Relaxed structures from a DFT study of the Σ29 (423)[11-2] symmetric tilt grain boundary in fluorite CoSi2

They can include metastable forms and reference structures, such as a clean host or a free molecule. Learned potentials proposed many of the starting structures, and made any amorphous part.

One form of the boundary (48 Co and 96 Si atoms), relaxed in r2SCAN:
144
Lattice="6.5102 0 0 2.1701 11.6861 0 0 0 24.1599" pbc="T T T"
Si 5.43 0.195 0.112
Si 6.476 6.046 0.21
Co 5.394 8.079 0.493
Si 3.252 4.222 0.589
Si 4.348 10.101 0.737
Co 2.184 6.241 0.854
Si 6.539 2.447 1.098
Si 7.594 8.243 1.152
Co 5.378 4.428 1.477
Si 3.247 0.589 1.627
Si 4.311 6.451 1.722
Co 2.195 2.609 1.898
Si 1.088 4.629 2.07
Si 2.236 10.486 2.15
Co 5.469 0.826 2.279
Si 4.318 2.807 2.614
Si 5.348 8.647 2.698
Si 2.163 6.832 3.067
Co 4.359 10.728 3.133
Si 1.09 1.045 3.159
Co 7.601 8.883 3.364
Si 6.571 10.871 3.419
Si 5.331 4.966 3.684
Co 4.238 6.966 4.049
Si 2.199 3.172 4.116
Co 1.084 5.206 4.213
Si 3.208 9.031 4.184
Si 6.492 7.175 4.321
Si 5.39 1.373 4.352
Co 0.975 1.605 5.466
Co 4.241 3.193 5.466
Si 6.532 3.66 5.466
Si 3.15 5.363 5.466
Si 7.333 9.562 5.466
Si 3.897 11.11 5.466
Co 6.09 11.588 5.466
Si 5.39 1.373 6.58
Si 6.492 7.175 6.611
Co 1.084 5.206 6.719
Si 3.208 9.031 6.748
Si 2.199 3.172 6.816
Co 4.238 6.966 6.883
Si 5.331 4.966 7.248
Si 6.571 10.871 7.513
Co 7.601 8.883 7.567
Si 1.09 1.045 7.772
Co 4.359 10.728 7.798
Si 2.163 6.832 7.865
Si 5.348 8.647 8.234
Si 4.318 2.807 8.318
Co 5.469 0.826 8.653
Si 2.236 10.486 8.782
Si 1.088 4.629 8.862
Co 2.195 2.609 9.034
Si 4.311 6.451 9.21
Si 3.247 0.589 9.305
Co 5.378 4.428 9.455
Si 6.539 2.447 9.833
Si 7.594 8.243 9.78
Co 2.184 6.241 10.078
Si 4.348 10.101 10.195
Si 3.252 4.222 10.343
Co 5.394 8.079 10.439
Si 6.476 6.046 10.721
Si 5.43 0.195 10.82
Co 2.188 9.861 10.97
Si 2.172 2.03 11.286
Si 3.268 7.845 11.296
Co 3.255 0 11.506
Si 5.413 3.841 11.716
Si 6.508 9.656 11.726
Co 6.492 1.825 12.042
Si 3.25 11.491 12.192
Si 2.204 5.64 12.29
Co 3.287 3.608 12.573
Si 5.429 7.464 12.669
Si 4.332 1.585 12.817
Co 6.496 5.445 12.934
Si 1.086 3.443 13.232
Si 2.142 9.239 13.178
Co 3.302 7.258 13.557
Si 5.433 11.097 13.707
Si 4.369 5.235 13.802
Co 6.485 9.077 13.978
Si 7.592 7.057 14.15
Si 6.445 1.2 14.23
Co 3.211 10.86 14.359
Si 4.362 8.879 14.694
Si 3.333 3.039 14.778
Si 6.517 4.854 15.147
Co 4.321 0.959 15.213
Si 7.59 10.642 15.239
Co 1.079 2.803 15.444
Si 2.109 0.815 15.499
Si 3.349 6.72 15.764
Co 4.442 4.72 16.129
Si 6.481 8.514 16.196
Si 5.472 2.655 16.264
Co 7.596 6.48 16.293
Si 2.189 4.511 16.401
Si 3.29 10.313 16.432
Co 2.591 0.098 17.546
Si 4.784 0.576 17.546
Si 1.347 2.124 17.546
Si 5.53 6.323 17.546
Si 2.148 8.026 17.546
Co 4.44 8.493 17.546
Co 7.706 10.081 17.546
Si 2.189 4.511 18.691
Si 3.29 10.313 18.66
Si 5.472 2.655 18.828
Co 7.596 6.48 18.799
Si 6.481 8.514 18.896
Co 4.442 4.72 18.963
Si 3.349 6.72 19.328
Si 2.109 0.815 19.593
Co 1.079 2.803 19.647
Co 4.321 0.959 19.878
Si 6.517 4.854 19.945
Si 7.59 10.642 19.852
Si 3.333 3.039 20.314
Si 4.362 8.879 20.398
Co 3.211 10.86 20.733
Si 6.445 1.2 20.862
Si 7.592 7.057 20.942
Co 6.485 9.077 21.114
Si 4.369 5.235 21.29
Si 5.433 11.097 21.385
Co 3.302 7.258 21.535
Si 1.086 3.443 21.86
Si 2.142 9.239 21.913
Co 6.496 5.445 22.158
Si 4.332 1.585 22.275
Si 5.429 7.464 22.422
Co 3.287 3.608 22.519
Si 2.204 5.64 22.801
Si 3.25 11.491 22.9
Co 6.492 1.825 23.05
Si 5.413 3.841 23.376
Si 6.508 9.656 23.366
Co 3.255 0 23.586
Si 2.172 2.03 23.806
Si 3.268 7.845 23.796
Co 2.188 9.861 24.122

One form of the boundary (46 Co and 92 Si atoms), relaxed in r2SCAN:
138
Lattice="6.5102 0 0 2.1701 11.6861 0 0 0 23.0223" pbc="T T T"
Si 4.561 10.145 0.331
Si 3.606 4.277 0.435
Co 2.484 6.28 0.523
Si 7.846 8.266 0.733
Si 6.829 2.408 0.992
Co 5.825 4.497 1.049
Si 4.699 6.494 1.227
Si 3.507 0.647 1.428
Co 2.512 2.703 1.72
Si 2.347 10.391 1.833
Si 1.452 4.724 1.871
Si 5.597 8.734 2.063
Co 5.708 0.753 2.326
Si 4.728 2.918 2.361
Si 2.661 6.892 2.67
Co 4.455 10.674 2.679
Si 1.438 1.096 2.942
Co 7.603 8.491 3.05
Si 6.66 10.708 3.126
Si 5.893 5.184 3.225
Co 4.833 7.21 3.45
Si 3.392 9.018 3.74
Si 2.617 3.485 3.863
Co 1.498 5.614 4.148
Si 6.001 1.783 4.373
Co 4.823 3.676 4.563
Si 3.711 5.618 4.584
Si 4.695 11.429 4.948
Si 6.605 7.28 4.974
Si 7.777 9.545 4.975
Co 7.078 11.657 5.031
Co 1.591 1.881 5.118
Si 7.054 3.913 5.304
Si 3.81 1.876 5.516
Co 4.522 7.007 6.131
Si 3.178 8.857 6.198
Si 2.172 6.525 6.396
Si 5.157 4.876 6.492
Si 6.33 10.535 6.768
Si 0.772 0.734 6.875
Co 7.449 8.415 6.899
Co 4.142 10.518 7.24
Si 5.241 8.543 7.607
Co 5.151 0.632 7.651
Si 4.104 2.668 7.661
Si 7.264 4.463 7.783
Co 1.876 2.491 7.955
Si 1.975 10.314 8.049
Si 4.104 6.39 8.36
Si 2.963 0.472 8.492
Co 5.134 4.34 8.648
Co 1.831 6.241 8.697
Si 6.267 2.279 8.867
Si 7.28 8.219 9.135
Si 2.897 4.203 9.228
Si 4.066 9.995 9.513
Si 6.23 5.961 9.818
Co 5.118 7.972 9.761
Si 5.163 0.123 9.914
Si 1.895 1.941 10.253
Si 2.939 7.743 10.334
Co 1.892 9.807 10.277
Co 5.145 11.623 10.714
Si 5.174 3.748 10.831
Si 6.205 9.611 11.003
Co 6.282 1.749 11.112
Si 1.849 5.604 11.19
Co 2.974 3.582 11.414
Si 2.985 11.415 11.495
Si 4.119 1.541 11.842
Si 5.074 7.409 11.946
Co 6.196 5.406 12.034
Si 0.834 3.42 12.244
Si 1.851 9.278 12.504
Co 2.855 7.189 12.56
Si 3.981 5.193 12.738
Si 5.173 11.039 12.939
Co 6.168 8.983 13.231
Si 6.333 1.295 13.344
Si 7.228 6.962 13.383
Si 3.083 2.952 13.575
Co 2.972 10.933 13.837
Si 3.952 8.768 13.873
Co 4.226 1.012 14.19
Si 6.019 4.794 14.182
Si 7.242 10.59 14.454
Si 2.02 0.978 14.637
Co 1.077 3.195 14.562
Si 2.787 6.502 14.736
Co 3.847 4.476 14.961
Si 5.288 2.668 15.251
Si 6.063 8.201 15.374
Co 7.182 6.072 15.659
Si 2.68 9.903 15.884
Si 4.969 6.068 16.095
Co 3.857 8.01 16.074
Co 1.603 0.029 16.542
Si 3.985 0.258 16.459
Si 0.904 2.141 16.487
Si 2.075 4.406 16.485
Co 7.089 9.806 16.629
Si 1.626 7.773 16.815
Si 4.87 9.81 17.027
Co 4.158 4.679 17.642
Si 5.503 2.829 17.709
Si 6.508 5.161 17.907
Si 3.523 6.81 18.004
Si 2.35 1.151 18.279
Co 1.231 3.271 18.41
Si 7.909 10.952 18.386
Co 4.538 1.169 18.751
Si 3.439 3.143 19.118
Si 4.576 9.018 19.172
Co 3.53 11.055 19.162
Si 1.416 7.223 19.294
Co 6.805 9.195 19.466
Si 6.705 1.372 19.56
Si 4.576 5.296 19.871
Si 5.717 11.214 20.003
Co 6.849 5.445 20.208
Co 3.546 7.346 20.159
Si 2.413 9.407 20.378
Si 1.4 3.467 20.646
Si 5.783 7.483 20.739
Si 4.614 1.691 21.024
Co 3.562 3.714 21.273
Si 2.45 5.725 21.329
Si 3.518 11.563 21.425
Co 6.788 1.879 21.788
Si 5.741 3.943 21.845
Si 6.785 9.745 21.764
Co 3.536 0.063 22.225
Si 3.506 7.938 22.342
Si 2.475 2.075 22.514
Co 2.398 9.937 22.624
Si 6.832 6.082 22.702
Co 5.706 8.104 22.925
Si 5.696 0.271 23.006

One form of the boundary (48 Co and 96 Si atoms), relaxed in r2SCAN:
144
Lattice="6.5102 0 0 2.1701 11.6861 0 0 0 23.9514" pbc="T T T"
Co 5.32 10.219 0.144
Si 2.023 0.543 0.363
Si 3.105 6.391 0.416
Co 2.025 8.44 0.741
Si 6.38 4.561 0.807
Si 7.463 10.444 0.933
Co 5.305 6.585 1.098
Si 3.114 2.769 1.306
Si 4.225 8.599 1.364
Co 2.011 4.768 1.645
Si 6.355 0.914 1.83
Si 7.457 6.783 1.936
Co 5.308 2.958 2.058
Si 4.21 4.958 2.308
Si 5.323 10.838 2.34
Co 1.999 1.162 2.57
Si 0.937 3.167 2.815
Si 1.999 9.041 2.907
Si 4.165 1.385 3.184
Si 5.308 7.13 3.31
Co 7.478 11.118 3.468
Co 4.215 9.229 3.579
Si 3.17 11.216 3.761
Si 1.988 5.279 3.877
Co 7.429 7.341 4.247
Si 5.413 3.481 4.26
Si 6.394 9.311 4.256
Co 4.224 5.488 4.513
Si 3.134 7.501 4.503
Si 2.001 1.775 4.704
Co 4.383 1.557 5.409
Co 0.973 3.685 5.41
Si 6.324 5.677 5.389
Si 3.302 3.652 5.53
Si 4.51 9.719 5.702
Si 7.298 11.107 5.795
Si 2.586 0.363 6.354
Si 3.411 6.829 6.668
Si 5.59 2.844 6.804
Si 6.63 8.705 6.794
Co 4.554 4.909 6.924
Co 7.623 6.672 7.095
Si 2.338 4.738 7.421
Co 4.453 8.587 7.646
Si 3.338 10.525 7.628
Si 4.515 0.794 7.864
Co 7.689 10.407 7.936
Si 5.546 6.638 7.968
Co 6.693 4.416 8.07
Si 2.234 8.332 8.354
Si 1.241 2.411 8.521
Co 2.331 0.512 8.57
Si 5.579 10.144 8.911
Si 4.372 4.276 9.034
Co 5.582 2.34 9.129
Si 0.107 0.289 9.396
Si 1.23 6.186 9.395
Co 2.203 4.117 9.622
Si 3.387 2.089 9.914
Si 4.495 7.929 9.882
Co 5.601 5.857 10.123
Si 7.734 9.767 10.308
Si 6.632 3.858 10.534
Co 2.315 7.76 10.56
Si 4.489 11.555 10.822
Si 3.378 5.72 10.869
Co 5.584 9.541 11.091
Si 5.543 1.687 11.382
Si 6.663 7.515 11.377
Co 2.319 11.372 11.585
Si 3.396 9.346 11.824
Si 2.284 3.496 11.862
Co 3.36 1.467 12.119
Si 6.658 11.143 12.338
Si 5.575 5.295 12.391
Co 6.655 3.246 12.716
Si 2.3 7.125 12.782
Si 1.217 1.242 12.909
Co 3.375 5.101 13.074
Si 4.455 3.087 13.339
Si 5.566 8.917 13.281
Co 6.669 6.918 13.621
Si 2.325 10.772 13.805
Si 1.223 4.903 13.912
Co 3.372 8.728 14.034
Si 3.357 0.849 14.315
Si 4.47 6.728 14.284
Co 6.681 10.524 14.546
Si 7.744 8.519 14.791
Si 6.681 2.645 14.883
Si 4.515 10.301 15.159
Si 3.372 4.556 15.286
Co 1.202 0.568 15.444
Co 4.465 2.457 15.555
Si 5.51 0.47 15.736
Si 6.692 6.408 15.853
Si 2.286 2.375 16.232
Co 1.251 4.345 16.223
Si 3.267 8.205 16.236
Si 5.546 4.185 16.479
Co 4.456 6.199 16.489
Si 6.679 9.911 16.68
Si 2.356 6.009 17.365
Co 7.707 8.001 17.386
Co 4.298 10.129 17.384
Si 5.378 8.034 17.505
Si 4.17 1.967 17.677
Si 1.382 0.579 17.771
Si 6.094 11.323 18.329
Si 5.27 4.857 18.643
Si 2.051 2.981 18.77
Si 3.09 8.842 18.779
Co 4.127 6.777 18.9
Co 1.057 5.014 19.07
Si 6.342 6.948 19.397
Si 5.343 1.161 19.604
Co 4.227 3.1 19.622
Si 4.166 10.892 19.839
Co 0.991 1.28 19.912
Si 3.134 5.048 19.944
Co 1.987 7.27 20.046
Si 6.447 3.354 20.329
Si 7.439 9.275 20.497
Co 6.349 11.174 20.546
Si 3.101 1.542 20.886
Si 4.308 7.41 21.01
Co 3.099 9.346 21.104
Si 7.45 5.5 21.371
Si 8.574 11.398 21.371
Co 6.477 7.569 21.598
Si 4.186 3.757 21.858
Si 5.293 9.597 21.89
Co 3.079 5.83 22.099
Si 0.946 1.919 22.284
Co 6.365 3.926 22.536
Si 2.048 7.828 22.51
Si 4.191 0.131 22.798
Si 5.302 5.966 22.845
Co 3.097 2.145 23.067
Si 2.017 4.171 23.353
Si 3.137 9.999 23.358
Co 6.362 0.314 23.561
Si 5.284 2.34 23.8
Si 6.396 8.19 23.837

One form of the boundary (48 Co and 96 Si atoms), relaxed in r2SCAN:
144
Lattice="6.5102 0 0 2.1701 11.6861 0 0 0 23.9433" pbc="T T T"
Si 5.162 3.941 0.196
Si 6.267 9.783 0.25
Co 4.069 5.963 0.378
Si 1.944 2.159 0.648
Si 3.006 7.985 0.627
Co 0.836 4.172 0.902
Si 5.174 0.311 1.234
Si 6.219 6.174 1.198
Co 4.091 2.337 1.483
Si 4.126 10.22 1.605
Si 2.998 4.356 1.664
Co 0.871 0.556 1.872
Si 6.276 2.556 2.132
Si 7.348 8.348 2.161
Co 6.28 10.381 2.519
Si 4.026 6.513 2.599
Si 3.022 0.698 2.703
Co 3.038 8.601 2.826
Si 7.314 4.765 3.057
Si 1.973 10.614 3.109
Co 6.149 6.749 3.488
Si 5.207 8.758 3.555
Si 4.05 2.879 3.655
Si 0.881 1.193 4.027
Co 2.918 4.878 3.987
Si 1.937 7.064 4.069
Co 6.261 3.206 4.401
Si 5.065 5.068 4.545
Si 6.398 10.83 4.772
Co 2.969 1.127 5.031
Si 3.282 9.231 5.007
Si 1.989 3.205 5.116
Co 2.215 11.25 5.296
Si 5.175 1.439 5.368
Co 7.358 5.499 5.353
Si 5 7.247 5.632
Co 2.544 7.465 6.294
Si 3.22 5.312 6.398
Si 7.812 9.444 6.439
Si 6.606 3.654 6.513
Co 5.547 9.255 6.585
Si 4.348 11.228 6.615
Si 6.889 7.127 7.117
Si 5.704 1.163 7.572
Si 2.351 3.031 7.622
Co 3.443 1.082 7.841
Si 3.527 8.968 7.785
Co 2.364 10.906 7.762
Si 6.614 10.727 8.211
Si 5.679 4.915 8.33
Co 6.751 2.898 8.541
Si 2.468 6.771 8.615
Co 3.491 4.722 8.656
Si 1.362 0.871 8.799
Si 5.662 8.549 9.111
Si 4.521 2.684 9.18
Co 6.776 6.572 9.315
Si 1.375 4.541 9.684
Co 3.533 8.306 9.946
Si 2.435 10.325 9.862
Si 3.48 0.482 10.147
Si 4.584 6.309 10.138
Co 6.713 10.131 10.394
Si 6.766 2.292 10.739
Si 7.847 8.122 10.659
Co 1.352 0.286 11.006
Si 3.504 4.137 11.078
Si 4.582 9.931 11.226
Co 4.545 2.106 11.372
Si 5.637 0.085 11.644
Si 6.776 5.948 11.583
Co 1.366 3.945 11.913
Si 2.413 1.903 12.222
Si 3.518 7.745 12.168
Co 4.612 5.723 12.349
Si 5.675 3.701 12.599
Si 6.736 9.527 12.62
Co 7.844 7.514 12.873
Si 2.461 5.512 13.17
Si 3.506 11.376 13.206
Co 4.589 9.35 13.454
Si 4.554 1.466 13.577
Si 5.682 7.33 13.636
Co 7.809 11.13 13.844
Si 1.332 3.339 14.132
Si 2.404 9.13 14.104
Co 2.4 1.305 14.491
Si 4.654 5.173 14.571
Si 5.658 10.988 14.675
Co 5.642 3.085 14.798
Si 1.366 6.922 15.028
Si 6.707 1.073 15.081
Si 3.473 2.929 15.527
Co 2.532 4.937 15.46
Si 4.63 8.807 15.627
Si 6.743 4.622 16.041
Co 5.762 6.808 15.958
Si 7.799 10.493 15.998
Co 2.419 8.48 16.372
Si 3.615 6.618 16.517
Si 2.282 0.856 16.743
Si 5.399 2.455 16.979
Co 5.711 10.56 17.003
Si 6.691 8.481 17.087
Co 6.465 0.436 17.268
Co 1.322 6.187 17.325
Si 3.505 10.247 17.34
Si 3.68 4.439 17.604
Co 6.136 4.221 18.265
Si 0.869 2.242 18.411
Si 5.46 6.374 18.37
Si 2.074 8.032 18.484
Si 4.332 0.458 18.586
Co 3.133 2.431 18.557
Si 1.792 4.559 19.089
Si 2.976 10.523 19.544
Si 6.329 8.656 19.594
Co 6.317 0.78 19.734
Si 5.153 2.718 19.757
Co 5.238 10.604 19.812
Si 2.066 0.959 20.183
Si 3.001 6.771 20.302
Co 1.93 8.788 20.513
Si 6.213 4.915 20.587
Co 5.189 6.964 20.628
Si 7.318 10.815 20.77
Si 3.018 3.137 21.082
Si 4.159 9.002 21.152
Co 1.904 5.115 21.286
Si 7.305 7.145 21.656
Si 6.246 1.361 21.834
Co 5.147 3.38 21.918
Si 4.096 5.377 22.109
Si 5.201 11.204 22.119
Co 1.968 1.555 22.366
Si 0.833 3.564 22.631
Si 1.914 9.394 22.71
Si 5.176 7.549 23.05
Co 7.328 11.4 22.978
Si 4.098 1.755 23.197
Co 4.135 9.58 23.343
Si 1.905 5.738 23.555
Si 3.043 11.601 23.616
Co 7.314 7.741 23.885

The cleaved cell (48 Co and 96 Si atoms, net moment 0.9 μB), relaxed in r2SCAN:
144
Lattice="6.5102 0 0 2.1701 11.6861 0 0 0 37.1599" pbc="T T F"
Si 5.438 1.982 6.423
Co 4.27 0.17 7.298
Si 7.452 9.914 7.513
Si 6.517 3.681 7.559
Co 1.009 1.571 7.753
Co 4.28 3.295 8.143
Si 3.223 5.358 8.107
Si 4.353 11.327 8.066
Si 6.466 7.2 8.549
Si 5.49 1.385 8.706
Co 1.037 5.24 8.695
Si 3.316 9.089 8.912
Si 2.127 3.162 8.972
Co 4.315 7.05 9.149
Si 5.343 4.98 9.412
Co 7.596 8.933 9.5
Si 6.461 10.955 9.514
Si 2.14 6.863 9.915
Si 1.092 0.986 9.989
Co 4.337 10.667 10.258
Si 4.286 2.807 10.441
Si 5.427 8.657 10.413
Co 5.417 0.804 10.798
Si 1.074 4.638 10.908
Si 2.159 10.455 10.937
Co 2.139 2.615 11.215
Si 4.318 6.45 11.373
Si 3.231 0.61 11.509
Co 5.395 4.421 11.632
Si 7.579 8.268 11.83
Si 6.491 2.43 11.986
Co 2.16 6.261 12.154
Si 3.232 4.233 12.445
Si 4.32 10.072 12.457
Co 5.424 8.052 12.62
Si 6.492 6.035 12.862
Si 5.399 0.182 12.971
Co 2.125 9.828 13.135
Si 2.135 2.026 13.448
Si 3.259 7.839 13.417
Co 3.237 0.007 13.715
Si 5.398 3.83 13.878
Si 6.479 9.66 13.894
Co 6.457 1.811 14.209
Si 3.212 11.478 14.334
Si 2.176 5.655 14.387
Co 3.259 3.626 14.702
Si 5.417 7.46 14.836
Si 4.304 1.599 14.985
Co 6.483 5.446 15.083
Si 2.107 9.232 15.334
Si 1.062 3.446 15.367
Co 3.282 7.259 15.682
Si 4.348 5.239 15.933
Si 5.408 11.1 15.894
Co 6.453 9.082 16.151
Si 7.577 7.061 16.285
Si 6.403 1.194 16.393
Co 3.178 10.856 16.51
Si 4.332 8.874 16.846
Si 3.295 3.048 16.918
Si 6.485 4.862 17.303
Co 4.285 0.967 17.382
Si 7.562 10.648 17.407
Si 2.072 0.82 17.647
Co 1.044 2.806 17.583
Si 3.319 6.716 17.893
Co 4.401 4.722 18.255
Si 5.442 2.668 18.422
Co 7.58 6.494 18.424
Si 6.458 8.519 18.36
Si 2.149 4.516 18.546
Si 3.267 10.307 18.586
Si 5.516 6.314 19.642
Co 2.569 0.101 19.685
Si 4.767 0.567 19.692
Si 1.333 2.128 19.692
Si 2.135 8.016 19.691
Co 4.422 8.487 19.708
Co 7.7 10.076 19.706
Si 2.199 4.483 20.829
Si 3.287 10.314 20.814
Co 7.579 6.449 20.929
Si 5.479 2.638 20.971
Si 6.48 8.494 21.041
Co 4.456 4.719 21.103
Si 3.331 6.703 21.469
Si 2.112 0.795 21.746
Co 1.084 2.779 21.805
Co 4.325 0.944 22.015
Si 7.594 10.627 22.009
Si 6.527 4.823 22.087
Si 3.343 3.022 22.449
Si 4.36 8.861 22.525
Co 3.217 10.84 22.897
Si 6.443 1.178 23.02
Si 7.595 7.039 23.077
Co 6.48 9.06 23.251
Si 4.377 5.221 23.432
Si 5.442 11.084 23.528
Co 3.301 7.248 23.677
Si 1.082 3.4 24.02
Si 2.131 9.219 24.066
Co 6.511 5.416 24.291
Si 4.337 1.567 24.413
Si 5.435 7.435 24.532
Co 3.292 3.592 24.642
Si 2.213 5.618 24.942
Si 3.255 11.463 25.07
Co 6.478 1.772 25.221
Si 5.422 3.794 25.481
Si 6.506 9.644 25.51
Co 5.452 11.678 25.723
Si 2.176 2.007 25.928
Si 3.266 7.833 25.95
Co 2.161 9.836 26.275
Si 5.43 0.181 26.531
Si 6.497 6.022 26.495
Co 5.424 8.03 26.758
Si 3.28 4.199 26.883
Si 4.352 10.061 26.987
Co 2.178 6.215 27.158
Si 6.534 2.381 27.434
Si 7.597 8.214 27.497
Co 5.421 4.388 27.711
Si 3.265 0.595 27.945
Si 4.328 6.401 27.953
Co 2.205 2.623 28.133
Si 1.1 4.615 28.402
Si 2.174 10.465 28.483
Co 5.443 0.815 28.745
Si 4.352 2.77 28.973
Si 5.391 8.612 28.979
Co 4.357 10.675 29.2
Si 1.113 0.987 29.412
Si 2.15 6.78 29.394
Co 7.592 8.825 29.703
Si 6.523 10.824 29.8
Si 5.501 5.031 29.868
Co 4.298 6.943 30.155
Si 2.066 3.182 30.302
Si 3.267 9.012 30.27
Co 1.101 5.18 30.597
Si 6.478 7.183 30.736

The cleaved cell (48 Co and 96 Si atoms), relaxed in r2SCAN:
144
Lattice="6.5102 0 0 2.1701 11.6861 0 0 0 37.1599" pbc="T T F"
Si 6.452 3.543 6.687
Co 1.099 1.534 6.84
Si 4.083 11.188 7.022
Si 3.28 5.369 7.155
Co 4.292 3.297 7.339
Si 5.502 1.373 7.435
Si 6.509 7.192 7.598
Co 1.07 5.204 7.686
Si 2.121 3.194 7.944
Si 3.294 9.016 7.982
Co 3.328 1.071 8.178
Co 4.352 7.019 8.214
Si 5.403 4.982 8.452
Si 6.565 10.737 8.473
Co 7.633 8.825 8.649
Si 1.001 0.951 9.01
Si 2.177 6.799 8.96
Co 4.378 10.691 9.223
Si 5.431 8.635 9.448
Si 4.391 2.816 9.535
Co 5.371 0.76 9.695
Si 1.124 4.582 9.921
Si 2.197 10.418 9.94
Co 2.208 2.526 10.166
Si 4.363 6.413 10.427
Si 3.263 0.53 10.545
Co 5.473 4.402 10.68
Si 6.529 2.368 10.933
Si 7.612 8.205 10.872
Co 2.203 6.189 11.184
Si 3.283 4.177 11.449
Si 4.356 10.028 11.442
Co 5.446 8.021 11.659
Si 5.437 0.138 11.917
Si 6.538 6.021 11.891
Co 2.17 9.796 12.135
Si 2.193 1.979 12.437
Si 3.282 7.794 12.441
Co 5.455 11.645 12.717
Si 5.443 3.781 12.899
Si 6.525 9.617 12.91
Co 6.511 1.76 13.149
Si 3.258 11.432 13.335
Si 2.218 5.603 13.418
Co 3.303 3.574 13.698
Si 5.449 7.413 13.864
Si 4.359 1.549 13.967
Co 6.524 5.397 14.097
Si 2.145 9.19 14.339
Si 1.102 3.389 14.353
Co 3.31 7.213 14.709
Si 4.389 5.196 14.944
Si 5.458 11.05 14.893
Co 6.493 9.029 15.165
Si 7.609 7.012 15.316
Si 6.469 1.151 15.358
Co 3.23 10.812 15.504
Si 3.355 3 15.91
Si 4.368 8.831 15.864
Si 6.543 4.799 16.298
Co 4.344 0.93 16.355
Si 7.611 10.606 16.396
Si 2.129 0.773 16.641
Co 1.105 2.758 16.564
Si 3.347 6.676 16.92
Co 4.468 4.689 17.271
Si 5.499 2.619 17.401
Si 6.491 8.472 17.372
Si 2.22 4.458 17.545
Co 7.6 6.421 17.461
Si 3.306 10.28 17.59
Co 2.589 0.083 18.697
Si 4.786 0.547 18.69
Si 1.35 2.099 18.68
Si 5.533 6.3 18.737
Si 2.153 8 18.699
Co 4.443 8.47 18.719
Co 7.725 10.059 18.694
Si 2.154 4.518 19.836
Si 3.292 10.311 19.824
Si 5.453 2.655 19.953
Co 7.596 6.486 19.967
Co 4.404 4.709 20.106
Si 6.486 8.512 20.056
Si 3.339 6.72 20.503
Si 2.095 0.807 20.743
Co 1.056 2.794 20.773
Co 4.315 0.948 20.998
Si 7.588 10.639 20.991
Si 6.49 4.851 21.071
Si 3.313 3.025 21.436
Si 4.362 8.881 21.541
Co 3.2 10.858 21.911
Si 6.422 1.2 22.006
Si 7.595 7.066 22.095
Co 6.481 9.094 22.266
Si 4.349 5.23 22.419
Si 5.425 11.111 22.534
Co 3.306 7.283 22.726
Si 1.063 3.425 22.992
Si 2.124 9.263 23.107
Co 6.472 5.44 23.282
Si 4.322 1.581 23.406
Co 3.277 3.591 23.627
Si 5.446 7.476 23.561
Si 2.199 5.6 23.912
Si 3.207 11.474 24.085
Co 6.471 1.807 24.201
Si 5.4 3.814 24.502
Si 6.47 9.706 24.486
Co 3.235 0.022 24.736
Si 2.146 2.041 24.96
Si 3.309 7.855 24.964
Co 2.096 9.864 25.372
Si 5.384 0.269 25.52
Si 6.464 5.994 25.476
Co 5.438 8.121 25.839
Si 3.287 4.165 25.862
Si 4.313 10.147 26.025
Co 2.217 6.138 26.117
Si 7.653 8.017 26.178
Si 6.508 2.439 26.417
Co 5.39 4.44 26.763
Si 3.251 0.681 26.944
Si 4.307 6.453 26.98
Co 2.158 2.674 27.172
Si 1.058 4.671 27.437
Si 2.206 10.739 27.486
Co 5.399 0.972 27.768
Si 5.198 8.732 28.04
Si 4.274 2.929 28.116
Co 7.457 8.983 28.09
Si 2.094 6.924 28.327
Co 4.313 10.81 28.256
Si 1.091 1.143 28.586
Si 5.446 5.16 28.912
Si 6.457 11.004 28.99
Co 4.215 7.094 29.174
Si 2.08 3.347 29.339
Si 3.055 9.139 29.285
Co 1.06 5.368 29.582
Si 6.501 7.414 29.686
Si 5.447 1.487 29.971
Si 7.533 9.426 30.473
